Relaxed crystal structures

MgPH (P4/nmm), relaxed in r2SCAN:
{"group": "P4/nmm", "origin": 2, "cell": {"a": 4.649, "c": 5.202}, "sites": [["Mg", "2a", 0.75, 0.25, 0], ["P", "2c", 0.25, 0.25, 0.217], ["H", "2c", 0.25, 0.25, 0.4883]]}

BPH (P3m1), relaxed in r2SCAN:
{"group": "P3m1", "cell": {"a": 3.214, "c": 7.539}, "sites": [["H", "1a", 0, 0, 0], ["B", "1a", 0, 0, 0.1604], ["P", "1b", "1/3", "2/3", 0.2413], ["B", "1b", "1/3", "2/3", 0.5032], ["P", "1c", "2/3", "1/3", 0.5842], ["H", "1c", "2/3", "1/3", 0.7719]]}

BPH (R3m), relaxed in r2SCAN:
{"group": "R3m", "cell": {"a": 3.206, "c": 22.636}, "sites": [["H", "3a", 0, 0, 0], ["B", "3a", 0, 0, 0.0534], ["P", "3a", "1/3", "2/3", 0.0806], ["B", "3a", "1/3", "2/3", 0.1687], ["P", "3a", 0, 0, 0.1958], ["H", "3a", 0, 0, 0.2582]]}

BPH (P63mc), relaxed in r2SCAN:
{"group": "P6_3mc", "cell": {"a": 9.588, "c": 5.324}, "sites": [["B", "6c", 0.445, 0.555, 0.0033], ["P", "6c", 0.4442, 0.5558, 0.3755], ["B", "6c", 0.7775, 0.2225, 0], ["P", "6c", 0.7739, 0.2261, 0.3694], ["H", "6c", 0.8468, 0.1532, 0.9338], ["H", "6c", 0.8537, 0.1463, 0.458]]}

BPH (P-3m1), relaxed in r2SCAN:
{"group": "P-3m1", "cell": {"a": 3.224, "c": 7.945}, "sites": [["P", "2c", 0, 0, 0.1382], ["B", "2d", "1/3", "2/3", 0.2114], ["H", "2d", "1/3", "2/3", 0.3631]]}

BPH (Cm), relaxed in r2SCAN:
{"group": "Cm", "cell": {"a": 15.547, "b": 3.206, "c": 11.056, "beta": 97.51}, "sites": [["B", "2a", 0.0658, 0, 0.0087], ["P", "2a", 0.6071, 0, 0.0958], ["B", "2a", 0.565, 0, 0.2546], ["P", "2a", 0.1039, 0, 0.346], ["B", "2a", 0.067, 0, 0.5085], ["P", "2a", 0.6154, 0, 0.5933], ["B", "2a", 0.6197, 0, 0.7723], ["P", "2a", 0.067, 0, 0.8301], ["H", "2a", 0.6988, 0, 0.1161], ["H", "2a", 0.1957, 0, 0.3628], ["H", "2a", 0.7035, 0, 0.5735], ["H", "2a", 0.6953, 0, 0.8147], ["P", "2a", 0.9365, 0, 0.9879], ["B", "2a", 0.3921, 0, 0.0582], ["P", "2a", 0.4353, 0, 0.2329], ["B", "2a", 0.8967, 0, 0.3106], ["P", "2a", 0.9377, 0, 0.4858], ["B", "2a", 0.389, 0, 0.5509], ["P", "2a", 0.3894, 0, 0.7283], ["B", "2a", 0.9379, 0, 0.8091], ["H", "2a", 0.3139, 0, 0.0445], ["H", "2a", 0.8184, 0, 0.2995], ["H", "2a", 0.3136, 0, 0.5077], ["H", "2a", 0.3012, 0, 0.7467]]}

BPH (Cm), relaxed in HSEsol:
{"group": "Cm", "cell": {"a": 15.299, "b": 3.19, "c": 16.514, "beta": 97.33}, "sites": [["B", "2a", 0.0658, 0, 0.0058], ["P", "2a", 0.6072, 0, 0.0639], ["H", "2a", 0.7005, 0, 0.0776], ["P", "2a", 0.9353, 0, 0.9921], ["B", "2a", 0.3904, 0, 0.0388], ["H", "2a", 0.3107, 0, 0.0296], ["B", "2a", 0.5643, 0, 0.1697], ["P", "2a", 0.104, 0, 0.2304], ["H", "2a", 0.1974, 0, 0.2413], ["P", "2a", 0.4332, 0, 0.155], ["B", "2a", 0.8931, 0, 0.2062], ["H", "2a", 0.8133, 0, 0.1972], ["B", "2a", 0.0647, 0, 0.3373], ["P", "2a", 0.605, 0, 0.3976], ["H", "2a", 0.6984, 0, 0.4082], ["P", "2a", 0.9339, 0, 0.3224], ["B", "2a", 0.3937, 0, 0.3735], ["H", "2a", 0.3139, 0, 0.3644], ["B", "2a", 0.5654, 0, 0.5044], ["P", "2a", 0.1048, 0, 0.5648], ["H", "2a", 0.1982, 0, 0.5763], ["P", "2a", 0.4349, 0, 0.4897], ["B", "2a", 0.8959, 0, 0.5414], ["H", "2a", 0.816, 0, 0.5339], ["B", "2a", 0.0671, 0, 0.6729], ["P", "2a", 0.616, 0, 0.7292], ["H", "2a", 0.7056, 0, 0.7154], ["P", "2a", 0.9366, 0, 0.6579], ["B", "2a", 0.3875, 0, 0.7014], ["H", "2a", 0.3108, 0, 0.6723], ["B", "2a", 0.6202, 0, 0.8482], ["P", "2a", 0.0671, 0, 0.8869], ["H", "2a", 0.6971, 0, 0.8766], ["P", "2a", 0.3877, 0, 0.8194], ["B", "2a", 0.9368, 0, 0.8731], ["H", "2a", 0.298, 0, 0.8321]]}

BPH (Cm), relaxed in HSEsol:
{"group": "Cm", "cell": {"a": 15.331, "b": 3.19, "c": 16.563, "beta": 124.56}, "sites": [["B", "2a", 0.0693, 0, 0.007], ["P", "2a", 0.6455, 0, 0.0766], ["H", "2a", 0.7467, 0, 0.0927], ["P", "2a", 0.931, 0, 0.9909], ["B", "2a", 0.4144, 0, 0.0471], ["H", "2a", 0.3296, 0, 0.0364], ["B", "2a", 0.6665, 0, 0.2038], ["P", "2a", 0.2426, 0, 0.2765], ["H", "2a", 0.3421, 0, 0.2892], ["P", "2a", 0.527, 0, 0.1866], ["B", "2a", 0.0178, 0, 0.2482], ["H", "2a", 0.9328, 0, 0.2375], ["B", "2a", 0.2674, 0, 0.4049], ["P", "2a", 0.843, 0, 0.4773], ["H", "2a", 0.943, 0, 0.491], ["P", "2a", 0.1286, 0, 0.3875], ["B", "2a", 0.6205, 0, 0.4496], ["H", "2a", 0.5364, 0, 0.4407], ["B", "2a", 0.8702, 0, 0.6072], ["P", "2a", 0.4527, 0, 0.6746], ["H", "2a", 0.5337, 0, 0.6578], ["P", "2a", 0.7311, 0, 0.5895], ["B", "2a", 0.2085, 0, 0.6419], ["H", "2a", 0.1145, 0, 0.6073], ["B", "2a", 0.5287, 0, 0.8175], ["P", "2a", 0.9991, 0, 0.8642], ["H", "2a", 0.6223, 0, 0.8512], ["P", "2a", 0.2798, 0, 0.7837], ["B", "2a", 0.861, 0, 0.8479], ["H", "2a", 0.198, 0, 0.7991]]}

BPH (Cm), relaxed in r2SCAN:
{"group": "Cm", "cell": {"a": 15.479, "b": 3.206, "c": 16.687, "beta": 124.68}, "sites": [["B", "2a", 0.0693, 0, 0.007], ["P", "2a", 0.6454, 0, 0.0765], ["H", "2a", 0.7455, 0, 0.0925], ["P", "2a", 0.9313, 0, 0.9906], ["B", "2a", 0.415, 0, 0.047], ["H", "2a", 0.331, 0, 0.0362], ["B", "2a", 0.6667, 0, 0.2037], ["P", "2a", 0.2429, 0, 0.2764], ["H", "2a", 0.3412, 0, 0.2889], ["P", "2a", 0.5276, 0, 0.1865], ["B", "2a", 0.0186, 0, 0.2482], ["H", "2a", 0.9347, 0, 0.2377], ["B", "2a", 0.268, 0, 0.4047], ["P", "2a", 0.8437, 0, 0.4772], ["H", "2a", 0.9423, 0, 0.4902], ["P", "2a", 0.1296, 0, 0.3875], ["B", "2a", 0.6218, 0, 0.4495], ["H", "2a", 0.5388, 0, 0.4409], ["B", "2a", 0.8713, 0, 0.6072], ["P", "2a", 0.4537, 0, 0.6749], ["H", "2a", 0.5342, 0, 0.659], ["P", "2a", 0.7327, 0, 0.5895], ["B", "2a", 0.2099, 0, 0.6416], ["H", "2a", 0.117, 0, 0.6072], ["B", "2a", 0.5292, 0, 0.8179], ["P", "2a", 0.9994, 0, 0.8643], ["H", "2a", 0.6219, 0, 0.8517], ["P", "2a", 0.2807, 0, 0.7833], ["B", "2a", 0.8616, 0, 0.8478], ["H", "2a", 0.1996, 0, 0.7982]]}
